Relaxed structures from a DFT study of H2O2 adsorbed on bare Mo(110)

They can include metastable forms and reference structures, such as a clean host or a free molecule. Learned potentials proposed many of the starting structures, and made any amorphous part.

A slab (H2Mo64O2), relaxed in r2SCAN+rVV10 with the first 32 atoms held:
68
Lattice="10.8912 0 0 -3.6304 10.2683 0 0 0 24" pbc="T T F"
Mo 0.908 1.284 5
Mo 3.63 1.284 5
Mo 6.353 1.284 5
Mo 9.076 1.284 5
Mo 0 3.851 5
Mo 2.723 3.851 5
Mo 5.446 3.851 5
Mo 8.168 3.851 5
Mo -0.908 6.418 5
Mo 1.815 6.418 5
Mo 4.538 6.418 5
Mo 7.261 6.418 5
Mo -1.815 8.985 5
Mo 0.908 8.985 5
Mo 3.63 8.985 5
Mo 6.353 8.985 5
Mo 0 0 7.223
Mo 2.723 0 7.223
Mo 5.446 0 7.223
Mo 8.168 0 7.223
Mo -0.908 2.567 7.223
Mo 1.815 2.567 7.223
Mo 4.538 2.567 7.223
Mo 7.261 2.567 7.223
Mo -1.815 5.134 7.223
Mo 0.908 5.134 7.223
Mo 3.63 5.134 7.223
Mo 6.353 5.134 7.223
Mo -2.723 7.701 7.223
Mo 0 7.701 7.223
Mo 2.723 7.701 7.223
Mo 5.446 7.701 7.223
Mo 0.914 1.268 9.44
Mo 6.352 1.285 9.446
Mo 8.173 3.852 9.444
Mo -0.913 6.428 9.427
Mo 7.269 6.415 9.437
Mo -1.815 8.985 9.45
Mo 0.913 8.982 9.446
Mo 3.629 1.281 9.453
Mo 9.079 1.281 9.456
Mo 0.006 3.847 9.463
Mo 2.723 3.838 9.474
Mo 5.44 3.855 9.455
Mo 1.837 6.407 9.491
Mo 4.537 6.416 9.462
Mo 3.622 8.988 9.459
Mo 6.355 8.985 9.46
Mo 5.503 7.717 11.54
Mo 0.011 0.023 11.588
Mo 2.719 0.036 11.58
Mo 1.862 2.536 11.635
Mo 4.614 2.539 11.575
Mo 9.978 2.538 11.568
Mo 7.269 2.57 11.59
Mo -1.81 5.13 11.577
Mo 6.351 5.132 11.581
Mo 0.801 5.164 11.582
Mo -2.711 7.689 11.577
Mo 0.021 7.688 11.58
Mo 1.838 10.238 11.596
Mo 4.543 10.265 11.584
Mo 3.743 5.16 11.737
Mo 2.664 7.732 11.675
O 2.113 4.229 12.97
O 3.358 6.597 13.311
H 4.097 6.905 13.85
H 2.11 4.377 13.924

A slab (H2Mo64O2), relaxed in r2SCAN+rVV10 with the first 32 atoms held:
68
Lattice="10.8912 0 0 -3.6304 10.2683 0 0 0 24" pbc="T T F"
Mo 0.908 1.284 5
Mo 3.63 1.284 5
Mo 6.353 1.284 5
Mo 9.076 1.284 5
Mo 0 3.851 5
Mo 2.723 3.851 5
Mo 5.446 3.851 5
Mo 8.168 3.851 5
Mo -0.908 6.418 5
Mo 1.815 6.418 5
Mo 4.538 6.418 5
Mo 7.261 6.418 5
Mo -1.815 8.985 5
Mo 0.908 8.985 5
Mo 3.63 8.985 5
Mo 6.353 8.985 5
Mo 0 0 7.223
Mo 2.723 0 7.223
Mo 5.446 0 7.223
Mo 8.168 0 7.223
Mo -0.908 2.567 7.223
Mo 1.815 2.567 7.223
Mo 4.538 2.567 7.223
Mo 7.261 2.567 7.223
Mo -1.815 5.134 7.223
Mo 0.908 5.134 7.223
Mo 3.63 5.134 7.223
Mo 6.353 5.134 7.223
Mo -2.723 7.701 7.223
Mo 0 7.701 7.223
Mo 2.723 7.701 7.223
Mo 5.446 7.701 7.223
Mo 0.915 1.268 9.44
Mo 6.352 1.285 9.446
Mo 8.173 3.852 9.444
Mo -0.913 6.428 9.426
Mo 7.269 6.415 9.436
Mo -1.815 8.985 9.449
Mo 0.914 8.982 9.447
Mo 3.629 1.281 9.453
Mo 9.079 1.281 9.456
Mo 0.006 3.847 9.463
Mo 2.723 3.838 9.475
Mo 5.44 3.855 9.455
Mo 1.837 6.407 9.49
Mo 4.537 6.416 9.462
Mo 3.622 8.989 9.459
Mo 6.355 8.985 9.46
Mo 5.503 7.717 11.539
Mo 0.011 0.023 11.588
Mo 2.719 0.036 11.58
Mo 1.862 2.535 11.636
Mo 4.614 2.539 11.575
Mo 9.978 2.537 11.568
Mo 7.269 2.57 11.59
Mo -1.81 5.13 11.577
Mo 6.35 5.133 11.581
Mo 0.8 5.163 11.581
Mo -2.71 7.69 11.577
Mo 0.021 7.688 11.58
Mo 1.838 10.237 11.596
Mo 4.542 10.265 11.584
Mo 3.742 5.162 11.736
Mo 2.664 7.73 11.677
O 2.115 4.231 12.969
O 3.349 6.591 13.316
H 2.123 4.403 13.919
H 4.091 6.896 13.853

A slab (H2Mo64O2), relaxed in r2SCAN+rVV10 with the first 32 atoms held:
68
Lattice="10.8912 0 0 -3.6304 10.2683 0 0 0 24" pbc="T T F"
Mo 0.908 1.284 5
Mo 3.63 1.284 5
Mo 6.353 1.284 5
Mo 9.076 1.284 5
Mo 0 3.851 5
Mo 2.723 3.851 5
Mo 5.446 3.851 5
Mo 8.168 3.851 5
Mo -0.908 6.418 5
Mo 1.815 6.418 5
Mo 4.538 6.418 5
Mo 7.261 6.418 5
Mo -1.815 8.985 5
Mo 0.908 8.985 5
Mo 3.63 8.985 5
Mo 6.353 8.985 5
Mo 0 0 7.223
Mo 2.723 0 7.223
Mo 5.446 0 7.223
Mo 8.168 0 7.223
Mo -0.908 2.567 7.223
Mo 1.815 2.567 7.223
Mo 4.538 2.567 7.223
Mo 7.261 2.567 7.223
Mo -1.815 5.134 7.223
Mo 0.908 5.134 7.223
Mo 3.63 5.134 7.223
Mo 6.353 5.134 7.223
Mo -2.723 7.701 7.223
Mo 0 7.701 7.223
Mo 2.723 7.701 7.223
Mo 5.446 7.701 7.223
Mo 0.924 1.282 9.44
Mo 3.63 1.283 9.45
Mo 6.342 1.285 9.427
Mo 5.451 3.844 9.437
Mo 8.169 3.846 9.444
Mo -0.909 6.419 9.446
Mo 0.912 8.98 9.446
Mo 9.081 1.278 9.463
Mo 0.003 3.849 9.456
Mo 2.723 3.849 9.46
Mo 1.809 6.424 9.459
Mo 4.539 6.419 9.462
Mo 7.255 6.421 9.454
Mo -1.813 8.987 9.453
Mo 3.648 8.968 9.491
Mo 6.365 8.989 9.474
Mo 3.636 5.075 11.54
Mo 8.105 0.09 11.582
Mo 1.797 2.549 11.588
Mo -0.882 2.582 11.568
Mo 4.553 2.56 11.577
Mo 7.267 2.563 11.577
Mo 0.912 5.13 11.583
Mo 6.355 5.136 11.581
Mo 9.076 5.125 11.59
Mo -2.671 7.639 11.575
Mo 0.036 7.69 11.596
Mo -3.586 10.235 11.635
Mo -0.943 10.26 11.58
Mo 1.834 10.253 11.58
Mo 5.46 7.586 11.735
Mo 2.673 7.746 11.674
O 5.793 9.434 12.971
O 3.973 7.46 13.307
H 3.928 6.665 13.853
H 5.654 9.385 13.925

A slab (H2Mo64O2), relaxed in r2SCAN+rVV10 with the first 32 atoms held:
68
Lattice="10.8912 0 0 -3.6304 10.2683 0 0 0 24" pbc="T T F"
Mo 0.908 1.284 5
Mo 3.63 1.284 5
Mo 6.353 1.284 5
Mo 9.076 1.284 5
Mo 0 3.851 5
Mo 2.723 3.851 5
Mo 5.446 3.851 5
Mo 8.168 3.851 5
Mo -0.908 6.418 5
Mo 1.815 6.418 5
Mo 4.538 6.418 5
Mo 7.261 6.418 5
Mo -1.815 8.985 5
Mo 0.908 8.985 5
Mo 3.63 8.985 5
Mo 6.353 8.985 5
Mo 0 0 7.223
Mo 2.723 0 7.223
Mo 5.446 0 7.223
Mo 8.168 0 7.223
Mo -0.908 2.567 7.223
Mo 1.815 2.567 7.223
Mo 4.538 2.567 7.223
Mo 7.261 2.567 7.223
Mo -1.815 5.134 7.223
Mo 0.908 5.134 7.223
Mo 3.63 5.134 7.223
Mo 6.353 5.134 7.223
Mo -2.723 7.701 7.223
Mo 0 7.701 7.223
Mo 2.723 7.701 7.223
Mo 5.446 7.701 7.223
Mo 0.909 1.285 9.448
Mo 3.637 1.273 9.444
Mo 6.346 1.294 9.444
Mo 9.074 1.282 9.449
Mo 0 3.856 9.449
Mo -0.922 6.415 9.44
Mo 7.275 6.42 9.44
Mo 6.354 8.979 9.449
Mo 2.736 3.849 9.461
Mo 5.446 3.853 9.467
Mo 8.17 3.853 9.457
Mo 1.803 6.429 9.45
Mo 4.55 6.406 9.45
Mo -1.817 8.982 9.457
Mo 0.907 8.982 9.467
Mo 3.617 8.986 9.461
Mo 2.647 0.066 11.582
Mo 5.399 0.056 11.642
Mo 4.585 2.51 11.641
Mo 7.336 2.501 11.581
Mo -0.911 2.58 11.59
Mo 1.798 2.571 11.58
Mo 0.924 5.112 11.573
Mo 6.387 5.116 11.626
Mo 9.042 5.14 11.589
Mo 3.547 5.191 11.618
Mo 2.806 7.643 11.618
Mo -2.69 7.694 11.589
Mo -0.035 7.718 11.626
Mo 5.429 7.723 11.573
Mo 4.554 10.264 11.58
Mo 7.264 10.255 11.589
O 4.873 4.247 13.007
O 1.479 8.587 13.007
H 4.812 4.297 13.967
H 1.542 8.534 13.966

A slab (H2Mo64O2), relaxed in r2SCAN+rVV10 with the first 32 atoms held:
68
Lattice="10.8912 0 0 -3.6304 10.2683 0 0 0 24" pbc="T T F"
Mo 0.908 1.284 5
Mo 3.63 1.284 5
Mo 6.353 1.284 5
Mo 9.076 1.284 5
Mo 0 3.851 5
Mo 2.723 3.851 5
Mo 5.446 3.851 5
Mo 8.168 3.851 5
Mo -0.908 6.418 5
Mo 1.815 6.418 5
Mo 4.538 6.418 5
Mo 7.261 6.418 5
Mo -1.815 8.985 5
Mo 0.908 8.985 5
Mo 3.63 8.985 5
Mo 6.353 8.985 5
Mo 0 0 7.223
Mo 2.723 0 7.223
Mo 5.446 0 7.223
Mo 8.168 0 7.223
Mo -0.908 2.567 7.223
Mo 1.815 2.567 7.223
Mo 4.538 2.567 7.223
Mo 7.261 2.567 7.223
Mo -1.815 5.134 7.223
Mo 0.908 5.134 7.223
Mo 3.63 5.134 7.223
Mo 6.353 5.134 7.223
Mo -2.723 7.701 7.223
Mo 0 7.701 7.223
Mo 2.723 7.701 7.223
Mo 5.446 7.701 7.223
Mo 0.921 1.283 9.443
Mo 3.628 1.285 9.449
Mo 6.343 1.285 9.435
Mo 2.727 3.838 9.443
Mo 5.44 3.846 9.45
Mo 8.168 3.845 9.44
Mo -0.902 6.42 9.44
Mo 7.265 6.414 9.449
Mo -1.813 8.991 9.45
Mo 0.902 8.994 9.434
Mo 9.084 1.276 9.466
Mo 0.006 3.846 9.457
Mo 1.825 6.412 9.466
Mo 4.542 6.406 9.468
Mo 3.646 8.973 9.486
Mo 6.365 8.985 9.469
Mo 8.084 0.071 11.606
Mo 7.281 2.547 11.591
Mo -0.888 2.567 11.569
Mo 1.823 2.561 11.59
Mo 4.534 2.604 11.576
Mo -1.802 5.125 11.596
Mo 0.914 5.115 11.569
Mo 3.68 5.128 11.636
Mo 6.431 5.107 11.576
Mo -2.672 7.637 11.576
Mo 0.026 7.689 11.591
Mo 2.628 7.756 11.606
Mo -3.609 10.224 11.636
Mo -0.944 10.259 11.576
Mo 1.84 10.251 11.593
Mo 5.551 7.627 11.695
O 3.93 6.838 13.027
O 5.754 9.417 13.028
H 3.83 6.833 13.985
H 5.727 9.51 13.987

A slab (H2Mo64O2), relaxed in r2SCAN+rVV10 with the first 32 atoms held:
68
Lattice="10.8912 0 0 -3.6304 10.2683 0 0 0 24" pbc="T T F"
Mo 0.908 1.284 5
Mo 3.63 1.284 5
Mo 6.353 1.284 5
Mo 9.076 1.284 5
Mo 0 3.851 5
Mo 2.723 3.851 5
Mo 5.446 3.851 5
Mo 8.168 3.851 5
Mo -0.908 6.418 5
Mo 1.815 6.418 5
Mo 4.538 6.418 5
Mo 7.261 6.418 5
Mo -1.815 8.985 5
Mo 0.908 8.985 5
Mo 3.63 8.985 5
Mo 6.353 8.985 5
Mo 0 0 7.223
Mo 2.723 0 7.223
Mo 5.446 0 7.223
Mo 8.168 0 7.223
Mo -0.908 2.567 7.223
Mo 1.815 2.567 7.223
Mo 4.538 2.567 7.223
Mo 7.261 2.567 7.223
Mo -1.815 5.134 7.223
Mo 0.908 5.134 7.223
Mo 3.63 5.134 7.223
Mo 6.353 5.134 7.223
Mo -2.723 7.701 7.223
Mo 0 7.701 7.223
Mo 2.723 7.701 7.223
Mo 5.446 7.701 7.223
Mo 0.913 1.285 9.449
Mo 3.633 1.27 9.44
Mo 9.077 1.286 9.448
Mo 8.156 3.854 9.444
Mo 7.273 6.414 9.444
Mo 0.905 8.999 9.439
Mo 3.625 8.983 9.449
Mo 6.352 8.982 9.448
Mo 6.351 1.281 9.457
Mo 2.738 3.843 9.45
Mo 5.443 3.849 9.467
Mo -0.006 3.863 9.461
Mo -0.905 6.419 9.467
Mo 1.8 6.425 9.45
Mo 4.543 6.405 9.461
Mo -1.813 8.987 9.457
Mo 0.014 0.002 11.589
Mo 5.428 0.029 11.589
Mo 4.566 2.54 11.626
Mo 7.348 2.518 11.582
Mo -0.898 2.553 11.58
Mo 1.789 2.575 11.573
Mo 0.989 5.075 11.618
Mo 6.422 5.108 11.641
Mo 3.548 5.194 11.618
Mo 9.007 5.159 11.641
Mo -0.028 7.728 11.626
Mo 2.749 7.693 11.573
Mo 5.436 7.715 11.58
Mo 8.081 7.75 11.582
Mo -0.891 10.239 11.589
Mo 4.524 10.267 11.589
O 4.881 4.257 13.007
O -0.343 6.011 13.006
H 4.813 4.296 13.967
H -0.275 5.971 13.966

A slab (H2Mo64O2), relaxed in r2SCAN+rVV10 with the first 32 atoms held:
68
Lattice="10.8912 0 0 -3.6304 10.2683 0 0 0 24" pbc="T T F"
Mo 0.908 1.284 5
Mo 3.63 1.284 5
Mo 6.353 1.284 5
Mo 9.076 1.284 5
Mo 0 3.851 5
Mo 2.723 3.851 5
Mo 5.446 3.851 5
Mo 8.168 3.851 5
Mo -0.908 6.418 5
Mo 1.815 6.418 5
Mo 4.538 6.418 5
Mo 7.261 6.418 5
Mo -1.815 8.985 5
Mo 0.908 8.985 5
Mo 3.63 8.985 5
Mo 6.353 8.985 5
Mo 0 0 7.223
Mo 2.723 0 7.223
Mo 5.446 0 7.223
Mo 8.168 0 7.223
Mo -0.908 2.567 7.223
Mo 1.815 2.567 7.223
Mo 4.538 2.567 7.223
Mo 7.261 2.567 7.223
Mo -1.815 5.134 7.223
Mo 0.908 5.134 7.223
Mo 3.63 5.134 7.223
Mo 6.353 5.134 7.223
Mo -2.723 7.701 7.223
Mo 0 7.701 7.223
Mo 2.723 7.701 7.223
Mo 5.446 7.701 7.223
Mo 6.357 1.281 9.442
Mo -0.015 3.856 9.445
Mo 8.16 3.861 9.449
Mo -0.899 6.407 9.449
Mo 7.277 6.413 9.444
Mo 0.904 8.987 9.442
Mo 0.907 1.284 9.463
Mo 3.638 1.286 9.451
Mo 9.074 1.282 9.455
Mo 2.704 3.865 9.465
Mo 5.434 3.872 9.468
Mo 1.826 6.396 9.467
Mo 4.558 6.404 9.463
Mo -1.813 8.987 9.455
Mo 3.623 8.981 9.451
Mo 6.354 8.984 9.463
Mo 1.788 2.528 11.546
Mo 5.472 7.737 11.547
Mo 0 -0.001 11.591
Mo 5.445 0 11.576
Mo 8.172 0.015 11.59
Mo 4.521 2.528 11.551
Mo 7.269 2.561 11.567
Mo 9.975 2.575 11.587
Mo -1.816 5.134 11.579
Mo -2.715 7.692 11.587
Mo -0.006 7.705 11.566
Mo 2.743 7.737 11.55
Mo -0.912 10.252 11.59
Mo 6.352 5.1 11.67
Mo 0.907 5.169 11.671
Mo 3.629 5.136 11.751
O 5.059 4.936 13.326
O 2.197 5.297 13.33
H 2.25 4.591 13.987
H 5.005 5.628 13.998

A slab (H2Mo64O2), relaxed in r2SCAN+rVV10 with the first 32 atoms held:
68
Lattice="10.8912 0 0 -3.6304 10.2683 0 0 0 24" pbc="T T F"
Mo 0.908 1.284 5
Mo 3.63 1.284 5
Mo 6.353 1.284 5
Mo 9.076 1.284 5
Mo 0 3.851 5
Mo 2.723 3.851 5
Mo 5.446 3.851 5
Mo 8.168 3.851 5
Mo -0.908 6.418 5
Mo 1.815 6.418 5
Mo 4.538 6.418 5
Mo 7.261 6.418 5
Mo -1.815 8.985 5
Mo 0.908 8.985 5
Mo 3.63 8.985 5
Mo 6.353 8.985 5
Mo 0 0 7.223
Mo 2.723 0 7.223
Mo 5.446 0 7.223
Mo 8.168 0 7.223
Mo -0.908 2.567 7.223
Mo 1.815 2.567 7.223
Mo 4.538 2.567 7.223
Mo 7.261 2.567 7.223
Mo -1.815 5.134 7.223
Mo 0.908 5.134 7.223
Mo 3.63 5.134 7.223
Mo 6.353 5.134 7.223
Mo -2.723 7.701 7.223
Mo 0 7.701 7.223
Mo 2.723 7.701 7.223
Mo 5.446 7.701 7.223
Mo 3.635 1.272 9.45
Mo 6.341 1.283 9.444
Mo 8.171 3.846 9.432
Mo 0.001 3.853 9.441
Mo -0.908 6.421 9.447
Mo 0.906 8.985 9.436
Mo 6.368 8.986 9.443
Mo 0.908 1.284 9.463
Mo 9.078 1.28 9.453
Mo 2.733 3.834 9.454
Mo 5.425 3.848 9.473
Mo 1.833 6.414 9.46
Mo 4.53 6.426 9.481
Mo 7.261 6.421 9.458
Mo -1.813 8.986 9.456
Mo 3.635 8.976 9.468
Mo 6.475 5.105 11.543
Mo 5.447 0.006 11.582
Mo 8.173 0.014 11.568
Mo 1.785 2.549 11.555
Mo 7.256 2.561 11.583
Mo 9.98 2.573 11.578
Mo -1.794 5.129 11.587
Mo 0.913 5.126 11.569
Mo 0.026 7.687 11.581
Mo 2.664 7.741 11.614
Mo 5.481 7.684 11.646
Mo 8.132 7.717 11.593
Mo 7.255 10.239 11.592
Mo -0.898 10.254 11.576
Mo 4.589 2.575 11.669
Mo 3.565 5.085 11.724
O 3.981 6.838 13.035
O 4.049 3.787 13.336
H 4.803 3.973 13.913
H 3.896 6.905 13.992

A slab (H2Mo64O2), relaxed in r2SCAN+rVV10 with the first 32 atoms held:
68
Lattice="10.8912 0 0 -3.6304 10.2683 0 0 0 24" pbc="T T F"
Mo 0.908 1.284 5
Mo 3.63 1.284 5
Mo 6.353 1.284 5
Mo 9.076 1.284 5
Mo 0 3.851 5
Mo 2.723 3.851 5
Mo 5.446 3.851 5
Mo 8.168 3.851 5
Mo -0.908 6.418 5
Mo 1.815 6.418 5
Mo 4.538 6.418 5
Mo 7.261 6.418 5
Mo -1.815 8.985 5
Mo 0.908 8.985 5
Mo 3.63 8.985 5
Mo 6.353 8.985 5
Mo 0 0 7.223
Mo 2.723 0 7.223
Mo 5.446 0 7.223
Mo 8.168 0 7.223
Mo -0.908 2.567 7.223
Mo 1.815 2.567 7.223
Mo 4.538 2.567 7.223
Mo 7.261 2.567 7.223
Mo -1.815 5.134 7.223
Mo 0.908 5.134 7.223
Mo 3.63 5.134 7.223
Mo 6.353 5.134 7.223
Mo -2.723 7.701 7.223
Mo 0 7.701 7.223
Mo 2.723 7.701 7.223
Mo 5.446 7.701 7.223
Mo 3.638 1.265 9.427
Mo -0.902 6.411 9.445
Mo 7.278 6.422 9.432
Mo 0.904 8.984 9.441
Mo 0.911 1.283 9.461
Mo 6.35 1.282 9.453
Mo 9.075 1.282 9.451
Mo -0.006 3.861 9.451
Mo 2.727 3.862 9.484
Mo 5.435 3.864 9.475
Mo 8.168 3.857 9.457
Mo 1.819 6.406 9.458
Mo 4.56 6.414 9.452
Mo -1.816 8.985 9.452
Mo 3.625 8.979 9.457
Mo 6.356 8.985 9.456
Mo 1.799 2.501 11.533
Mo 5.426 0.046 11.589
Mo 4.576 2.519 11.63
Mo 7.345 2.514 11.579
Mo 9.981 2.568 11.599
Mo 6.36 5.122 11.634
Mo 9.067 5.123 11.584
Mo 0.009 7.7 11.566
Mo 2.747 7.723 11.553
Mo 5.462 7.701 11.572
Mo 8.164 7.681 11.58
Mo -0.894 10.262 11.588
Mo 4.55 10.26 11.598
Mo 7.258 10.254 11.586
Mo 0.892 5.171 11.663
Mo 3.584 5.159 11.696
O 4.943 4.2 13.051
O 2.176 5.094 13.328
H 2.182 4.293 13.868
H 4.908 4.273 14.011

A slab (H2Mo64O2), relaxed in rev-vdW-DF2 with the first 32 atoms held:
68
Lattice="10.9054 0 0 -3.6351 10.2817 0 0 0 24.0312" pbc="T T F"
Mo 0.909 1.286 5.007
Mo 3.635 1.286 5.007
Mo 6.361 1.286 5.007
Mo 9.088 1.286 5.007
Mo 0 3.856 5.007
Mo 2.727 3.856 5.007
Mo 5.453 3.856 5.007
Mo 8.179 3.856 5.007
Mo -0.909 6.426 5.007
Mo 1.817 6.426 5.007
Mo 4.544 6.426 5.007
Mo 7.27 6.426 5.007
Mo -1.817 8.997 5.007
Mo 0.909 8.997 5.007
Mo 3.635 8.997 5.007
Mo 6.361 8.997 5.007
Mo 0 0 7.232
Mo 2.727 0 7.232
Mo 5.453 0 7.232
Mo 8.179 0 7.232
Mo -0.909 2.57 7.232
Mo 1.817 2.57 7.232
Mo 4.544 2.57 7.232
Mo 7.27 2.57 7.232
Mo -1.817 5.141 7.232
Mo 0.909 5.141 7.232
Mo 3.635 5.141 7.232
Mo 6.361 5.141 7.232
Mo -2.727 7.711 7.232
Mo 0 7.711 7.232
Mo 2.727 7.711 7.232
Mo 5.453 7.711 7.232
Mo -0.923 6.424 9.45
Mo 7.284 6.428 9.45
Mo 0.91 1.287 9.458
Mo 3.643 1.275 9.454
Mo 6.353 1.295 9.454
Mo 9.086 1.283 9.459
Mo 0 3.861 9.46
Mo 2.74 3.853 9.472
Mo 5.452 3.859 9.477
Mo 8.18 3.858 9.467
Mo 1.805 6.438 9.461
Mo 4.556 6.413 9.461
Mo -1.819 8.993 9.468
Mo 0.909 8.993 9.477
Mo 3.621 8.998 9.472
Mo 6.362 8.991 9.46
Mo 2.649 0.065 11.595
Mo 7.347 2.506 11.593
Mo -0.909 2.582 11.604
Mo 1.802 2.571 11.593
Mo 0.917 5.121 11.586
Mo 6.393 5.117 11.638
Mo 9.056 5.145 11.603
Mo 3.549 5.198 11.629
Mo -2.696 7.706 11.602
Mo -0.033 7.734 11.638
Mo 2.812 7.653 11.629
Mo 5.444 7.73 11.586
Mo 4.559 10.28 11.592
Mo 7.271 10.27 11.604
Mo 5.402 0.052 11.655
Mo 4.596 2.518 11.654
O 4.867 4.263 13.033
O 1.493 8.588 13.032
H 4.8 4.319 14.002
H 1.563 8.529 14.002

A slab (H2Mo64O2), relaxed in vdW-DF2 with the first 32 atoms held:
68
Lattice="11.1831 0 0 -3.7277 10.5435 0 0 0 24.6432" pbc="T T F"
Mo 0.932 1.318 5.134
Mo 3.727 1.318 5.134
Mo 6.523 1.318 5.134
Mo 9.319 1.318 5.134
Mo 0 3.954 5.134
Mo 2.796 3.954 5.134
Mo 5.592 3.954 5.134
Mo 8.387 3.954 5.134
Mo -0.932 6.59 5.134
Mo 1.864 6.59 5.134
Mo 4.66 6.59 5.134
Mo 7.456 6.59 5.134
Mo -1.864 9.226 5.134
Mo 0.932 9.226 5.134
Mo 3.727 9.226 5.134
Mo 6.523 9.226 5.134
Mo 0 0 7.417
Mo 2.796 0 7.417
Mo 5.592 0 7.417
Mo 8.387 0 7.417
Mo -0.932 2.636 7.417
Mo 1.864 2.636 7.417
Mo 4.66 2.636 7.417
Mo 7.456 2.636 7.417
Mo -1.864 5.272 7.417
Mo 0.932 5.272 7.417
Mo 3.727 5.272 7.417
Mo 6.523 5.272 7.417
Mo -2.796 7.907 7.417
Mo 0 7.907 7.417
Mo 2.796 7.907 7.417
Mo 5.592 7.907 7.417
Mo 0.934 1.32 9.701
Mo 3.738 1.309 9.699
Mo 6.513 1.326 9.699
Mo 9.317 1.315 9.702
Mo -0.001 3.962 9.704
Mo 2.811 3.951 9.719
Mo 5.592 3.958 9.724
Mo 8.39 3.954 9.709
Mo -0.946 6.589 9.695
Mo 1.85 6.605 9.705
Mo 4.673 6.574 9.705
Mo 7.47 6.59 9.696
Mo -1.867 9.225 9.709
Mo 0.932 9.221 9.724
Mo 3.712 9.228 9.719
Mo 6.525 9.217 9.704
Mo 8.41 0.004 11.887
Mo 2.708 0.07 11.894
Mo 1.841 2.631 11.887
Mo 7.543 2.565 11.893
Mo -0.933 2.651 11.901
Mo 0.943 5.248 11.883
Mo 3.614 5.346 11.937
Mo 6.58 5.254 11.937
Mo 9.275 5.275 11.902
Mo 2.909 7.832 11.937
Mo -2.752 7.904 11.902
Mo -0.057 7.924 11.937
Mo 5.58 7.93 11.883
Mo 7.457 10.528 11.901
Mo 5.524 0.079 11.959
Mo 4.728 2.556 11.958
O 4.979 4.379 13.354
O 1.544 8.799 13.354
H 4.929 4.429 14.322
H 1.596 8.747 14.322

A slab (H2Mo64O2), relaxed in RPBE with the first 32 atoms held:
68
Lattice="10.9969 0 0 -3.6656 10.3679 0 0 0 24.2328" pbc="T T F"
Mo 0.917 1.297 5.049
Mo 3.665 1.297 5.049
Mo 6.415 1.297 5.049
Mo 9.164 1.297 5.049
Mo 0 3.888 5.049
Mo 2.749 3.888 5.049
Mo 5.499 3.888 5.049
Mo 8.247 3.888 5.049
Mo -0.917 6.48 5.049
Mo 1.833 6.48 5.049
Mo 4.582 6.48 5.049
Mo 7.331 6.48 5.049
Mo -1.833 9.072 5.049
Mo 0.917 9.072 5.049
Mo 3.665 9.072 5.049
Mo 6.415 9.072 5.049
Mo 0 0 7.293
Mo 2.749 0 7.293
Mo 5.499 0 7.293
Mo 8.247 0 7.293
Mo -0.917 2.592 7.293
Mo 1.833 2.592 7.293
Mo 4.582 2.592 7.293
Mo 7.331 2.592 7.293
Mo -1.833 5.184 7.293
Mo 0.917 5.184 7.293
Mo 3.665 5.184 7.293
Mo 6.415 5.184 7.293
Mo -2.749 7.776 7.293
Mo 0 7.776 7.293
Mo 2.749 7.776 7.293
Mo 5.499 7.776 7.293
Mo 0.918 1.298 9.541
Mo 3.674 1.285 9.537
Mo 6.406 1.306 9.537
Mo 9.162 1.294 9.542
Mo 0 3.894 9.542
Mo 8.249 3.891 9.55
Mo -0.931 6.478 9.534
Mo 1.822 6.491 9.545
Mo 4.593 6.468 9.545
Mo 7.345 6.482 9.534
Mo -1.835 9.069 9.55
Mo 6.415 9.066 9.542
Mo 2.764 3.886 9.555
Mo 5.499 3.891 9.561
Mo 0.916 9.068 9.561
Mo 3.651 9.073 9.555
Mo 8.266 0.002 11.684
Mo 2.671 0.063 11.69
Mo 5.444 0.058 11.75
Mo 4.637 2.533 11.749
Mo 7.409 2.529 11.688
Mo -0.92 2.604 11.697
Mo 1.814 2.589 11.685
Mo 0.928 5.159 11.678
Mo 3.581 5.243 11.729
Mo 6.447 5.162 11.731
Mo 9.13 5.187 11.696
Mo 2.834 7.716 11.729
Mo -2.716 7.772 11.696
Mo -0.033 7.797 11.731
Mo 5.486 7.8 11.678
Mo -3.662 10.355 11.697
O 4.898 4.301 13.162
O 1.516 8.657 13.162
H 4.812 4.368 14.126
H 1.605 8.588 14.126
